Relaxed crystal structures

Hf3Si2N6 (P-3m1), relaxed in r2SCAN:
{"group": "P-3m1", "cell": {"a": 3.086, "c": 15.601}, "sites": [["Hf", "1a", 0, 0, 0], ["N", "2d", "1/3", "2/3", 0.0881], ["Hf", "2d", "2/3", "1/3", 0.1731], ["N", "2c", 0, 0, 0.2492], ["Si", "2c", 0, 0, 0.3611], ["N", "2d", "1/3", "2/3", 0.3895]]}

Al2Hf5N8 (P-3m1), relaxed in r2SCAN:
{"group": "P-3m1", "cell": {"a": 3.306, "c": 18.005}, "sites": [["Hf", "1a", 0, 0, 0], ["N", "2d", "1/3", "2/3", 0.0729], ["Hf", "2d", "2/3", "1/3", 0.1423], ["N", "2c", 0, 0, 0.2066], ["Hf", "2d", "1/3", "2/3", 0.2999], ["N", "2d", "2/3", "1/3", 0.3322], ["Al", "2d", "2/3", "1/3", 0.4435], ["N", "2d", "1/3", "2/3", 0.4416]]}

Hf5N6 (R-3m), relaxed in r2SCAN:
{"group": "R-3m", "cell": {"a": 3.252, "c": 46.703}, "sites": [["Hf", "3a", 0, 0, 0], ["N", "6c", 0, 0, 0.3618], ["Hf", "6c", 0, 0, 0.7222], ["N", "6c", 0, 0, 0.0807], ["Hf", "6c", 0, 0, 0.4497], ["N", "6c", 0, 0, 0.7986]]}

Hf8N9 (R-3m), relaxed in r2SCAN:
{"group": "R-3m", "cell": {"a": 3.256, "c": 66.303}, "sites": [["N", "3a", 0, 0, 0], ["Hf", "6c", 0, 0, 0.3521], ["N", "6c", 0, 0, 0.7071], ["Hf", "6c", 0, 0, 0.395], ["N", "6c", 0, 0, 0.081], ["Hf", "6c", 0, 0, 0.7672], ["N", "6c", 0, 0, 0.4517], ["Hf", "6c", 0, 0, 0.1438], ["N", "6c", 0, 0, 0.8198]]}

Hf7N8 (R-3m), relaxed in r2SCAN:
{"group": "R-3m", "cell": {"a": 3.269, "c": 57.652}, "sites": [["Hf", "3a", 0, 0, 0], ["N", "6c", 0, 0, 0.6878], ["Hf", "6c", 0, 0, 0.3789], ["N", "6c", 0, 0, 0.7364], ["Hf", "6c", 0, 0, 0.091], ["N", "6c", 0, 0, 0.4447], ["Hf", "6c", 0, 0, 0.8073], ["N", "6c", 0, 0, 0.1513]]}

Hf7Ti4N12 (R-3m), relaxed in r2SCAN:
{"group": "R-3m", "cell": {"a": 3.155, "c": 91.91}, "sites": [["Hf", "3a", 0, 0, 0], ["N", "6c", 0, 0, 0.3469], ["Ti", "6c", 0, 0, 0.6945], ["N", "6c", 0, 0, 0.3754], ["Hf", "6c", 0, 0, 0.0556], ["N", "6c", 0, 0, 0.7358], ["Ti", "6c", 0, 0, 0.4168], ["N", "6c", 0, 0, 0.7643], ["Hf", "6c", 0, 0, 0.1111], ["N", "6c", 0, 0, 0.4577], ["Hf", "6c", 0, 0, 0.8092], ["N", "6c", 0, 0, 0.1512]]}

Hf6Ti5N12 (R-3m), relaxed in r2SCAN:
{"group": "R-3m", "cell": {"a": 3.135, "c": 91.591}, "sites": [["Ti", "3a", 0, 0, 0], ["N", "6c", 0, 0, 0.3459], ["Ti", "6c", 0, 0, 0.6931], ["N", "6c", 0, 0, 0.3743], ["Hf", "6c", 0, 0, 0.0546], ["N", "6c", 0, 0, 0.7349], ["Ti", "6c", 0, 0, 0.416], ["N", "6c", 0, 0, 0.7634], ["Hf", "6c", 0, 0, 0.1104], ["N", "6c", 0, 0, 0.4571], ["Hf", "6c", 0, 0, 0.8087], ["N", "6c", 0, 0, 0.1509]]}

Sc2Hf9N12 (R-3m), relaxed in r2SCAN:
{"group": "R-3m", "cell": {"a": 3.247, "c": 89.028}, "sites": [["Hf", "3a", 0, 0, 0], ["N", "6c", 0, 0, 0.6815], ["Hf", "6c", 0, 0, 0.3624], ["N", "6c", 0, 0, 0.0429], ["Hf", "6c", 0, 0, 0.7253], ["N", "6c", 0, 0, 0.0742], ["Hf", "6c", 0, 0, 0.4215], ["N", "6c", 0, 0, 0.7682], ["Sc", "6c", 0, 0, 0.119], ["N", "6c", 0, 0, 0.4637], ["Hf", "6c", 0, 0, 0.816], ["N", "6c", 0, 0, 0.1565]]}

ScHf10N12 (P3m1), relaxed in r2SCAN:
{"group": "P3m1", "cell": {"a": 3.243, "c": 29.755}, "sites": [["N", "1a", 0, 0, 0], ["Hf", "1b", "1/3", "2/3", 0.0241], ["N", "1c", "2/3", "1/3", 0.0781], ["Sc", "1a", 0, 0, 0.1151], ["N", "1b", "1/3", "2/3", 0.1642], ["Hf", "1c", "2/3", "1/3", 0.2054], ["N", "1a", 0, 0, 0.2493], ["Hf", "1b", "1/3", "2/3", 0.2925], ["N", "1c", "2/3", "1/3", 0.3353], ["Hf", "1a", 0, 0, 0.3819], ["N", "1c", "2/3", "1/3", 0.4282], ["Hf", "1b", "1/3", "2/3", 0.4692], ["N", "1a", 0, 0, 0.5135], ["Hf", "1c", "2/3", "1/3", 0.5576], ["N", "1b", "1/3", "2/3", 0.5993], ["Hf", "1a", 0, 0, 0.6454], ["N", "1b", "1/3", "2/3", 0.6919], ["Hf", "1c", "2/3", "1/3", 0.7337], ["N", "1a", 0, 0, 0.7781], ["Hf", "1b", "1/3", "2/3", 0.823], ["N", "1c", "2/3", "1/3", 0.8603], ["Hf", "1a", 0, 0, 0.9201], ["N", "1b", "1/3", "2/3", 0.9387]]}

Sc2Hf9N12 (R-3m), relaxed in r2SCAN:
{"group": "R-3m", "cell": {"a": 3.225, "c": 90.052}, "sites": [["Hf", "3a", 0, 0, 0], ["N", "6c", 0, 0, 0.3471], ["Hf", "6c", 0, 0, 0.6962], ["N", "6c", 0, 0, 0.3776], ["Sc", "6c", 0, 0, 0.0586], ["N", "6c", 0, 0, 0.7395], ["Hf", "6c", 0, 0, 0.421], ["N", "6c", 0, 0, 0.7701], ["Hf", "6c", 0, 0, 0.1171], ["N", "6c", 0, 0, 0.4637], ["Hf", "6c", 0, 0, 0.8158], ["N", "6c", 0, 0, 0.1564]]}

ScHf10N12 (R3m), relaxed in r2SCAN:
{"group": "R3m", "cell": {"a": 3.231, "c": 89.856}, "sites": [["Hf", "3a", 0, 0, 0], ["N", "3a", 0, 0, 0.3465], ["Hf", "3a", 0, 0, 0.6957], ["N", "3a", 0, 0, 0.3771], ["Sc", "3a", 0, 0, 0.0582], ["N", "3a", 0, 0, 0.739], ["Hf", "3a", 0, 0, 0.4205], ["N", "3a", 0, 0, 0.7696], ["Hf", "3a", 0, 0, 0.1166], ["N", "3a", 0, 0, 0.4634], ["Hf", "3a", 0, 0, 0.8153], ["N", "3a", 0, 0, 0.156], ["N", "3a", 0, 0, 0.6523], ["Hf", "3a", 0, 0, 0.3035], ["N", "3a", 0, 0, 0.6213], ["Hf", "3a", 0, 0, 0.941], ["N", "3a", 0, 0, 0.2605], ["Hf", "3a", 0, 0, 0.5782], ["N", "3a", 0, 0, 0.2294], ["Hf", "3a", 0, 0, 0.8821], ["N", "3a", 0, 0, 0.5358], ["Hf", "3a", 0, 0, 0.1834], ["N", "3a", 0, 0, 0.8431]]}

ScHf10N12 (C2/m), relaxed in r2SCAN:
{"group": "C2/m", "cell": {"a": 10.555, "b": 9.56, "c": 5.521, "beta": 100.02}, "sites": [["Sc", "2d", 0, 0.5, 0.5], ["Hf", "4g", 0, 0.326, 0], ["Hf", "4h", 0, 0.1604, 0.5], ["Hf", "4i", 0.2457, 0, 0.7654], ["Hf", "8j", 0.2572, 0.3386, 0.7493], ["N", "4i", 0.1278, 0, 0.3898], ["N", "8j", 0.126, 0.3343, 0.3738], ["N", "4i", 0.3766, 0, 0.1262], ["N", "8j", 0.3706, 0.3264, 0.1305]]}

ScHf10N12 (P-31m), relaxed in r2SCAN:
{"group": "P-31m", "cell": {"a": 5.472, "c": 10.629}, "sites": [["Sc", "1b", 0, 0, 0.5], ["Hf", "2c", "1/3", "2/3", 0], ["Hf", "2d", "1/3", "2/3", 0.5], ["Hf", "6k", 0.3178, 0, 0.2468], ["N", "6k", 0.6456, 0, 0.1252], ["N", "6k", 0.6623, 0, 0.3803]]}
